Relaxed surfaces of Ca5Ta4O15 (P-3c1)

Miller indices refer to the conventional cell with roughly a = 5.5 Å, c = 22.8 Å. A slab's termination, or an adsorbate's site, needn't be the most stable one. Unless it was free, the lattice is the bulk crystal's, which may come from another functional.

A (0001) slab (10 Ca, 30 O and 8 Ta atoms), relaxed in r2SCAN:
48
Lattice="5.5062 0 0 -2.7531 4.7685 0 0 0 36.8335" pbc="T T F"
Ca 0 3.179 8.092
O 3.878 0.294 8.302
O 1.069 1.263 8.302
O 3.313 3.211 8.302
Ta 0 0 9.147
Ca 2.753 1.589 9.884
O -0.458 1.589 10.541
O 1.606 3.577 10.541
O -1.148 4.371 10.541
Ta 0 3.179 11.579
Ca 0 0 12.783
O 1.159 2.021 12.755
O -1.582 2.754 12.755
O 0.423 4.762 12.755
Ta 2.753 1.589 13.917
O 1.561 0.392 14.9
O 4.386 1.156 14.9
O 2.312 3.221 14.9
Ca 0 3.179 15.397
Ta 0 0 16.316
O 0.558 1.593 17.147
O -1.653 3.489 17.147
O 1.095 4.455 17.147
Ca 2.753 1.589 17.975
Ca 0 3.179 18.858
O 1.658 0.313 19.687
O 4.406 1.279 19.687
O 2.195 3.176 19.687
Ta 0 0 20.518
Ca 2.753 1.589 21.436
O 0.441 1.548 21.933
O -1.633 3.613 21.933
O 1.192 4.376 21.933
Ta 0 3.179 22.917
Ca 0 0 24.051
O 2.33 0.007 24.079
O 4.335 2.015 24.079
O 1.594 2.747 24.079
Ta 2.753 1.589 25.255
O 3.901 0.397 26.293
O 1.147 1.191 26.293
O 3.211 3.18 26.293
Ca 0 3.179 26.95
Ta 0 0 27.686
O -0.56 1.557 28.531
O 1.684 3.505 28.531
O -1.125 4.475 28.531
Ca 2.753 1.589 28.742
